Relaxed surfaces of Ni8GeSi12Zn3 (I-4m2)

Miller indices refer to the conventional cell with roughly a = 7.7 Å, c = 10.8 Å. A slab's termination, or an adsorbate's site, needn't be the most stable one. Unless it was free, the lattice is the bulk crystal's, which may come from another functional.

A (321) slab (5 Ge, 40 Ni, 60 Si and 15 Zn atoms), relaxed in r2SCAN with the first 45 atoms held:
120
Lattice="7.6625 0 0 3.8219 19.9081 0 0 0 24.4318" pbc="T T F"
Si 3.829 6.637 10.379
Si 7.661 6.636 10.376
Si 5.738 16.594 10.378
Si 9.612 16.631 10.368
Zn 1.895 4.775 10.906
Si 5.723 4.816 10.894
Si 3.826 14.739 10.869
Si 7.657 14.748 10.901
Ni 3.788 8.791 11.165
Ni 7.738 8.849 11.234
Ni 5.797 18.846 11.162
Ni 9.513 18.768 11.184
Si 3.831 2.952 11.425
Ge 7.663 2.951 11.422
Si 5.701 12.865 11.433
Si 9.576 12.902 11.423
Si 1.94 1.085 11.95
Zn 5.767 1.126 11.938
Zn 3.828 11.061 11.944
Si 7.659 11.07 11.975
Ni 9.553 15.174 12.116
Ni 3.871 5.215 12.177
Ni 5.761 15.022 12.159
Ni 7.583 5.201 12.266
Si 5.742 9.22 12.464
Si 1.954 9.258 12.454
Si 3.824 19.171 12.462
Si 7.655 19.172 12.465
Si 3.829 7.366 12.955
Si 7.661 7.375 12.987
Zn 5.721 17.31 12.992
Si 9.548 17.351 12.98
Ni 5.801 11.473 13.248
Ni 3.792 1.418 13.251
Ni 7.742 1.476 13.32
Ni 9.517 11.395 13.27
Si 1.917 5.529 13.509
Si 5.705 5.492 13.519
Ge 3.826 15.486 13.508
Si 7.657 15.487 13.511
Zn 3.831 3.688 14.029
Si 5.765 13.62 14.036
Zn 9.593 13.661 14.024
Si 7.663 3.697 14.061
Ni 1.894 7.801 14.202
Ni 9.532 14.039 7.214
Ge 7.772 17.847 7.228
Ni 3.82 3.92 7.283
Si 2.149 7.827 7.316
Si 5.506 7.911 7.369
Si 3.75 17.83 7.382
Zn 7.628 6.669 7.623
Si 3.861 6.116 7.723
Si 9.615 16.181 7.738
Zn 5.746 16.34 7.671
Ni 5.601 10.127 8.026
Ni 7.636 0.15 8.056
Ni 2.018 9.875 8.139
Ni 3.858 0.066 8.194
Si 5.778 4.088 8.334
Si 3.805 14.052 8.327
Si 1.883 4.026 8.413
Si 7.605 14.005 8.372
Si 7.677 2.36 8.647
Si 5.74 12.345 8.694
Si 3.833 2.254 8.806
Zn 9.534 12.205 8.789
Ni 1.91 6.288 9.032
Ni 5.747 6.253 9.092
Ni 3.836 16.194 9.114
Ni 7.687 16.22 9.134
Ge 7.637 10.352 9.213
Si 1.882 0.348 9.281
Si 5.778 0.412 9.346
Si 3.825 10.341 9.371
Si 7.647 18.434 9.849
Si 1.922 8.438 9.862
Zn 5.768 8.535 9.854
Zn 3.826 18.484 9.857
Ni 5.734 2.661 10.096
Ni 3.867 12.6 10.104
Ni 1.936 2.473 10.156
Ni 7.581 12.577 10.246
Ni 5.745 7.653 14.22
Ni 3.784 17.723 14.349
Ni 7.704 17.71 14.304
Si 1.945 1.95 14.534
Si 5.78 1.865 14.487
Si 3.833 11.819 14.565
Si 7.658 11.827 14.612
Si 9.549 9.952 15.024
Si 7.667 19.887 15.064
Si 0.1 0.018 15.153
Ni 1.844 4.125 15.245
Zn 5.735 9.955 15.171
Ni 3.947 14.031 15.312
Ni 7.571 14.053 15.338
Ni 5.769 3.936 15.505
Si 7.664 8.179 15.628
Si 9.572 18.093 15.635
Si 5.785 18.271 15.666
Ge 3.808 8.143 15.756
Ni 5.467 16.066 15.884
Ni 5.776 0.365 16.149
Si 5.565 6.21 16.06
Zn 1.993 6.352 16.186
Ni 2.037 0.57 16.287
Ni 3.629 10.434 16.334
Ni 7.82 10.384 16.337
Si 3.3 16.199 16.312
Zn 7.92 16.262 16.262
Si 3.714 4.494 16.528
Si 7.726 4.393 16.645
Si 9.601 14.174 16.644
Zn 4.271 2.115 16.791
Si 5.739 14 16.812
Si 1.807 2.685 17.102
Ni 7.433 6.54 17.147
Si 3.748 12.55 17.114
Si 7.688 12.52 17.116

A (301) slab (5 Ge, 40 Ni, 60 Si and 15 Zn atoms), relaxed in r2SCAN with the first 56 atoms held:
120
Lattice="7.6644 0 0 3.8322 16.6964 0 0 0 28.2577" pbc="T T F"
Si 1.918 1.316 11.321
Si 5.746 1.316 11.321
Si 7.664 9.609 11.306
Si 3.832 9.665 11.319
Zn 3.832 12.328 11.947
Si 7.664 12.301 11.941
Si 1.893 3.948 11.963
Si 5.771 3.948 11.963
Ni 3.832 5.208 12.338
Ni 7.664 5.2 12.252
Ni 5.847 13.66 12.261
Ni 9.482 13.66 12.261
Si 1.914 6.59 12.56
Si 5.751 6.59 12.56
Ge 3.832 14.937 12.562
Si 7.664 14.994 12.576
Zn 3.832 0.877 13.184
Zn 7.664 0.85 13.178
Si 5.725 9.231 13.161
Si 9.604 9.231 13.161
Ni 7.664 10.525 13.389
Ni 1.899 2.263 13.511
Ni 5.765 2.263 13.511
Ni 3.832 10.48 13.462
Si 3.832 3.457 13.792
Si 7.664 3.513 13.806
Si 5.746 11.861 13.808
Si 9.583 11.861 13.808
Si 3.832 6.149 14.427
Zn 7.664 6.176 14.434
Si 5.771 14.492 14.45
Si 9.557 14.492 14.45
Ni 2.015 7.508 14.748
Ni 5.65 7.508 14.748
Ni 7.664 15.744 14.739
Ni 3.832 15.752 14.824
Si 1.918 0.438 15.047
Si 5.746 0.438 15.047
Ge 7.664 8.785 15.049
Si 3.832 8.842 15.062
Si 1.893 3.079 15.648
Si 5.771 3.079 15.648
Zn 3.832 11.422 15.671
Zn 7.664 11.395 15.664
Ni 7.664 4.328 15.949
Ni 3.832 4.373 15.876
Ni 5.765 12.807 15.997
Ni 9.563 12.807 15.997
Si 1.914 5.709 16.294
Si 5.751 5.709 16.294
Si 3.832 14.001 16.279
Si 7.664 14.058 16.292
Zn 3.832 0.024 16.92
Si 1.939 8.34 16.936
Si 5.725 8.34 16.936
Si 3.832 16.694 16.914
Si 5.745 16.337 7.07
Si 9.584 16.337 7.07
Ni 3.832 0.916 7.253
Ni 7.664 0.94 7.371
Si 1.918 2.111 7.744
Si 5.746 2.111 7.744
Zn 3.832 13.274 8.368
Zn 7.664 13.28 8.422
Ni 5.755 14.648 8.614
Ni 9.574 14.648 8.614
Si 3.832 15.85 8.736
Si 7.664 15.899 8.747
Zn 3.832 1.818 9.484
Si 7.664 1.811 9.455
Si 5.755 10.127 9.593
Si 9.574 10.127 9.593
Ni 1.831 3.125 9.814
Ni 5.833 3.125 9.814
Ni 3.832 11.345 9.781
Ni 7.664 11.382 9.896
Ge 3.832 4.437 10.026
Si 5.737 12.716 10.007
Si 9.592 12.716 10.007
Si 7.664 4.408 10.118
Zn 7.664 6.995 10.595
Zn 3.832 7.001 10.652
Si 5.767 15.401 10.722
Si 9.561 15.401 10.722
Ni 7.664 0.005 10.894
Ni 7.664 16.637 10.978
Ni 5.742 8.405 11.09
Ni 9.587 8.405 11.09
Ni 1.826 1.355 17.2
Ni 5.839 1.355 17.2
Ni 3.832 9.562 17.209
Ni 7.664 9.582 17.308
Si 7.664 2.651 17.509
Si 5.741 10.96 17.519
Si 9.588 10.96 17.519
Ge 3.832 2.637 17.608
Zn 3.832 5.175 18.2
Zn 7.664 5.173 18.232
Si 5.752 13.645 18.154
Si 9.577 13.645 18.154
Ni 1.931 6.648 18.425
Ni 5.733 6.648 18.425
Ni 3.832 14.948 18.393
Ni 7.664 14.903 18.475
Si 5.747 16.202 18.577
Si 9.582 16.202 18.577
Si 3.832 7.84 18.834
Si 7.664 7.785 18.805
Zn 3.832 10.579 19.384
Si 7.664 10.578 19.383
Ni 5.822 11.896 19.648
Ni 9.507 11.896 19.648
Si 7.664 13.157 19.906
Ge 3.832 13.185 20.002
Si 1.91 7.544 20.53
Si 5.755 7.544 20.53
Ni 7.664 8.831 20.807
Ni 3.832 8.75 20.924
Si 5.752 10.043 21.03
Si 9.577 10.043 21.03

A (110) slab (2 Ge, 16 Ni, 24 Si and 6 Zn atoms), relaxed in r2SCAN with the first 20 atoms held:
48
Lattice="7.6625 0 0 -0.0037 7.6625 0 0 0 24.8191" pbc="T T F"
Si 0 0 11.067
Si 3.831 0 11.063
Zn 1.934 1.935 11.067
Si 5.769 1.892 11.067
Si -0.002 3.831 11.07
Ge 3.829 3.831 11.067
Zn 5.725 5.727 11.067
Si 1.89 5.77 11.067
Ni 7.621 1.858 12.41
Ni 0.038 5.804 12.41
Ni 3.909 1.896 12.491
Ni 3.75 5.767 12.491
Si 0 0 13.744
Si 3.831 0 13.776
Si 1.912 1.918 13.776
Si 5.787 1.957 13.776
Zn -0.002 3.831 13.776
Si 3.829 3.831 13.809
Si 1.872 5.706 13.776
Si 5.746 5.744 13.776
Ni 3.858 5.526 7.238
Ni 0.006 1.894 7.269
Ni 7.655 5.723 7.25
Zn 3.827 0.112 8.285
Si 5.701 1.884 8.323
Si 3.813 3.61 8.324
Si 1.952 5.785 8.328
Si 1.938 1.93 8.411
Si 7.656 3.81 8.369
Si 5.73 5.748 8.418
Si 7.653 7.636 8.396
Ni 5.767 0.051 9.732
Ni 5.761 3.728 9.693
Ni 1.89 3.916 9.7
Ni 1.893 7.622 9.727
Ni 5.747 0.039 15.032
Ni 1.915 7.602 15.014
Ni 1.971 3.846 15.132
Ni 5.691 3.848 15.126
Si 5.884 1.934 16.419
Si 7.653 3.859 16.364
Si 2.003 5.746 16.448
Si 3.804 7.624 16.437
Zn 1.731 1.889 16.549
Si 3.828 3.867 16.499
Zn 5.697 5.779 16.528
Ge 0.002 7.581 16.611
Ni 3.974 1.9 17.516

A (110) slab (2 Ge, 16 Ni, 24 Si and 6 Zn atoms), relaxed in r2SCAN with the first 20 atoms held:
48
Lattice="7.6625 0 0 -0.0037 7.6625 0 0 0 24.7374" pbc="T T F"
Si 0 0 10.985
Si 3.831 0 10.982
Zn 1.934 1.935 10.985
Si 5.769 1.892 10.985
Si -0.002 3.831 10.988
Ge 3.829 3.831 10.985
Zn 5.725 5.727 10.985
Si 1.89 5.77 10.985
Ni 7.621 1.858 12.328
Ni 0.038 5.804 12.328
Ni 3.909 1.896 12.41
Ni 3.75 5.767 12.41
Si 0 0 13.662
Si 3.831 0 13.695
Si 1.912 1.918 13.695
Si 5.787 1.957 13.695
Zn -0.002 3.831 13.695
Si 3.829 3.831 13.728
Si 1.872 5.706 13.695
Si 5.746 5.744 13.695
Ni 0.004 1.918 7.217
Ni 7.655 5.745 7.217
Zn 3.831 0 8.211
Si 5.667 1.889 8.241
Si 1.992 5.774 8.241
Si 0 0 8.342
Si 1.967 1.94 8.327
Si -0.002 3.831 8.311
Si 3.829 3.831 8.267
Si 5.691 5.723 8.327
Ni 5.746 0.044 9.64
Ni 5.755 3.735 9.619
Ni 1.904 3.928 9.619
Ni 1.913 7.619 9.64
Ni 5.752 0.051 14.941
Ni 1.907 7.612 14.941
Ni 1.966 3.828 15.035
Ni 5.693 3.835 15.035
Si 3.831 0 16.34
Si 5.854 1.938 16.339
Si -0.002 3.831 16.274
Si 1.805 5.725 16.339
Si 3.829 3.831 16.424
Ge 0 0 16.516
Zn 1.752 1.898 16.488
Zn 5.907 5.765 16.488
Ni 3.976 1.892 17.485
Ni 3.683 5.771 17.485

A (100) slab (3 Ge, 24 Ni, 36 Si and 9 Zn atoms), relaxed in r2SCAN:
72
Lattice="7.6644 0 0 0 10.8338 0 0 0 25.4813" pbc="T T F"
Ni 3.832 1.305 7.032
Si 1.905 0.062 7.119
Si 5.759 0.062 7.119
Ni 0 1.372 7.168
Si 1.92 2.598 7.228
Si 5.744 2.598 7.228
Ge 3.832 5.486 8.835
Zn 0 8.032 8.831
Si 3.832 10.76 8.842
Si 0 2.783 8.924
Zn 3.832 2.785 8.929
Zn 3.832 8.053 8.884
Si 0 10.708 8.855
Ni 1.838 4.132 8.961
Ni 5.827 4.132 8.961
Si 0 5.455 8.966
Ni 1.923 9.524 8.971
Ni 5.742 9.524 8.971
Ni 0 1.316 10.699
Si 1.927 0.017 10.789
Si 5.737 0.017 10.789
Ni 3.832 1.254 10.788
Si 1.927 2.694 10.819
Si 5.737 2.694 10.819
Si 1.923 5.445 10.834
Si 5.741 5.445 10.834
Si 1.907 8.12 10.835
Si 5.758 8.12 10.835
Ni 0 6.713 10.898
Ni 3.832 6.76 10.998
Ge 0 0.035 12.741
Si 3.832 0.058 12.741
Zn 0 2.673 12.741
Zn 3.832 2.676 12.741
Ni 1.905 4.112 12.741
Ni 5.759 4.112 12.741
Si 3.832 5.315 12.741
Si 0 5.376 12.741
Zn 0 8.207 12.741
Si 3.832 8.21 12.741
Ni 2 9.574 12.741
Ni 5.665 9.574 12.741
Ni 3.832 6.76 14.484
Si 1.923 5.445 14.647
Si 5.741 5.445 14.647
Ni 0 6.713 14.583
Si 1.907 8.12 14.646
Si 5.758 8.12 14.646
Si 1.927 0.017 14.692
Si 5.737 0.017 14.692
Ni 3.832 1.254 14.693
Si 1.927 2.694 14.662
Si 5.737 2.694 14.662
Ni 0 1.316 14.782
Ni 1.838 4.132 16.52
Ni 5.827 4.132 16.52
Si 0 5.455 16.516
Ni 1.923 9.524 16.51
Ni 5.742 9.524 16.51
Si 0 2.783 16.557
Zn 3.832 2.785 16.552
Ge 3.832 5.486 16.646
Zn 3.832 8.053 16.597
Si 0 10.708 16.626
Si 3.832 10.76 16.639
Zn 0 8.032 16.651
Ni 0 1.372 18.313
Si 1.92 2.598 18.253
Si 5.744 2.598 18.253
Si 1.905 0.062 18.362
Si 5.759 0.062 18.362
Ni 3.832 1.305 18.45

A (103) slab (4 Ge, 32 Ni, 48 Si and 12 Zn atoms), relaxed in r2SCAN with the first 36 atoms held:
96
Lattice="7.6644 0 0 3.8322 12.7088 0 0 0 26.9146" pbc="T T F"
Si 1.914 1.728 11.42
Si 5.751 1.728 11.42
Si 3.832 8.084 11.419
Si 7.664 8.06 11.367
Ni 3.832 10.35 11.772
Ni 7.664 10.288 11.832
Ni 2.015 4.058 11.865
Ni 5.65 4.058 11.865
Si 1.939 6.372 12.226
Si 5.725 6.372 12.226
Zn 3.832 12.705 12.236
Zn 7.664 12.694 12.211
Si 3.832 4.642 13.105
Ge 7.664 4.618 13.053
Si 5.746 10.974 13.052
Si 9.583 10.974 13.052
Ni 3.832 6.914 13.391
Ni 7.664 6.999 13.381
Ni 1.933 0.603 13.524
Ni 5.731 0.603 13.524
Si 1.939 2.863 13.879
Si 5.725 2.863 13.879
Si 7.664 9.239 13.869
Zn 3.832 9.251 13.894
Si 7.664 1.126 14.634
Si 3.832 1.151 14.686
Si 5.746 7.503 14.687
Si 9.583 7.503 14.687
Ni 3.832 3.417 15.039
Ni 7.664 3.355 15.099
Ni 5.847 9.834 15.132
Ni 9.482 9.834 15.132
Zn 3.832 5.772 15.503
Zn 7.664 5.76 15.478
Si 5.771 12.147 15.493
Si 9.557 12.147 15.493
Ni 1.892 1.844 7.12
Ni 5.769 1.844 7.119
Si 1.912 4.072 7.518
Si 5.748 4.071 7.517
Si 3.831 10.323 7.511
Zn 7.664 9.687 7.766
Si 3.831 2.285 8.117
Si 7.663 2.359 8.175
Si 5.557 8.681 8.257
Si 9.772 8.682 8.257
Ni 3.83 4.52 8.648
Ni 7.662 4.652 8.558
Zn 7.665 7.04 8.703
Ni 5.69 10.95 8.66
Ni 9.638 10.951 8.66
Zn 3.832 6.905 8.783
Si 1.897 0.549 8.938
Si 5.767 0.55 8.939
Ge 7.664 11.6 9.749
Si 1.91 5.219 9.774
Si 5.751 5.218 9.774
Si 3.832 11.591 9.807
Ni 7.664 1.135 10.156
Ni 3.832 1.237 10.171
Ni 5.729 7.503 10.253
Ni 9.6 7.503 10.253
Si 3.832 3.451 10.627
Zn 7.664 3.465 10.628
Si 5.733 9.773 10.643
Si 9.597 9.773 10.643
Si 1.918 4.072 16.327
Si 5.746 4.072 16.327
Ge 3.832 10.384 16.302
Si 7.664 10.381 16.386
Ni 7.664 0.036 16.624
Ni 7.665 12.654 16.659
Ni 5.763 6.411 16.769
Ni 9.566 6.411 16.769
Si 7.666 2.271 17.11
Zn 3.833 2.288 17.151
Si 5.782 8.661 17.179
Si 9.549 8.661 17.178
Si 3.832 6.977 17.935
Si 1.901 0.558 17.965
Si 5.764 0.559 17.964
Si 7.664 6.986 17.963
Ni 1.831 2.872 18.322
Ni 5.836 2.871 18.322
Ni 3.833 9.212 18.376
Ni 7.666 9.241 18.413
Si 1.916 5.184 18.753
Si 5.752 5.184 18.753
Zn 3.836 11.636 18.801
Zn 7.662 11.621 18.813
Si 7.666 3.528 19.439
Si 5.729 9.88 19.396
Si 9.602 9.885 19.392
Ge 3.834 3.402 19.568
Ni 3.834 5.741 19.766
Ni 7.666 5.727 19.794

A (211) slab (4 Ge, 32 Ni, 48 Si and 12 Zn atoms), relaxed in r2SCAN with the first 39 atoms held:
96
Lattice="7.6625 0 0 3.8257 12.7074 0 0 0 26.2819" pbc="T T F"
Ni 3.871 6.98 10.648
Ni 5.691 0.548 10.712
Ni 1.975 0.621 10.678
Ni 7.583 6.981 10.738
Si 1.94 2.869 11.102
Zn 5.767 2.908 11.084
Si 3.829 9.23 11.063
Si 7.661 9.244 11.092
Si 3.833 1.157 11.909
Si 7.664 1.156 11.906
Si 5.705 7.474 11.927
Si 9.58 7.509 11.91
Ni 9.557 9.863 12.221
Ni 3.792 3.411 12.332
Ni 5.765 9.721 12.288
Ni 7.742 3.48 12.389
Zn 3.831 5.778 12.726
Zn 5.725 12.114 12.735
Si 9.552 12.153 12.716
Si 7.663 5.792 12.756
Si 5.745 4.048 13.542
Si 1.957 4.083 13.526
Ge 3.829 10.399 13.543
Si 7.661 10.401 13.546
Ni 3.875 0.049 13.916
Ni 5.804 6.398 13.945
Ni 7.587 0.05 14.006
Ni 9.521 6.325 13.98
Si 3.833 2.299 14.331
Si 7.664 2.313 14.36
Si 5.769 8.646 14.37
Zn 9.597 8.684 14.352
Si 5.709 0.543 15.195
Si 1.921 0.578 15.178
Si 3.831 6.933 15.174
Si 7.663 6.934 15.177
Ni 1.898 2.932 15.489
Ni 5.768 2.79 15.556
Ni 7.621 9.187 15.599
Si 5.751 5.332 7.047
Ge 7.785 11.694 7.009
Si 1.904 5.2 7.138
Si 3.705 11.651 7.173
Ni 7.617 1.3 7.433
Ni 9.547 7.6 7.423
Ni 5.759 7.533 7.525
Ni 3.824 1.309 7.569
Si 7.719 3.616 7.627
Si 3.742 3.624 7.691
Zn 5.732 10.039 7.67
Si 9.585 9.904 7.771
Si 3.813 8.089 8.544
Si 1.857 1.745 8.597
Si 7.657 8.123 8.612
Si 5.756 1.755 8.657
Ni 5.696 4.12 8.933
Ni 3.802 10.354 9.116
Ni 7.696 10.424 9.134
Ni 1.921 3.994 9.158
Si 3.828 0.018 9.446
Si 5.722 6.408 9.444
Zn 7.67 0.03 9.462
Zn 9.556 6.392 9.459
Si 9.594 11.001 10.244
Si 3.837 4.611 10.277
Ge 7.615 4.608 10.266
Si 5.741 10.996 10.278
Ni 3.924 9.27 15.641
Si 1.846 5.249 16.038
Zn 5.792 5.199 16.001
Zn 7.712 11.572 16.001
Si 3.779 11.592 16.08
Si 7.704 3.454 16.818
Ge 3.819 3.563 16.774
Si 9.606 9.801 16.762
Si 5.774 9.944 16.772
Ni 3.769 5.907 17.138
Ni 5.702 12.195 17.115
Ni 7.688 5.742 17.374
Ni 9.608 12.038 17.412
Si 5.749 1.6 17.574
Si 7.655 8.043 17.626
Si 3.875 8.164 17.686
Zn 1.98 1.863 17.772
Si 3.731 0.165 18.442
Si 5.648 6.526 18.442
Si 1.977 6.341 18.512
Si 3.925 12.696 18.492
Ni 7.483 2.226 18.722
Ni 9.562 8.588 18.663
Ni 5.834 8.844 18.717
Ni 4.158 2.512 18.817
Zn 6.228 4.209 18.977
Zn 8.129 10.507 18.972
Si 3.757 4.764 19.221
Si 5.652 11.099 19.179
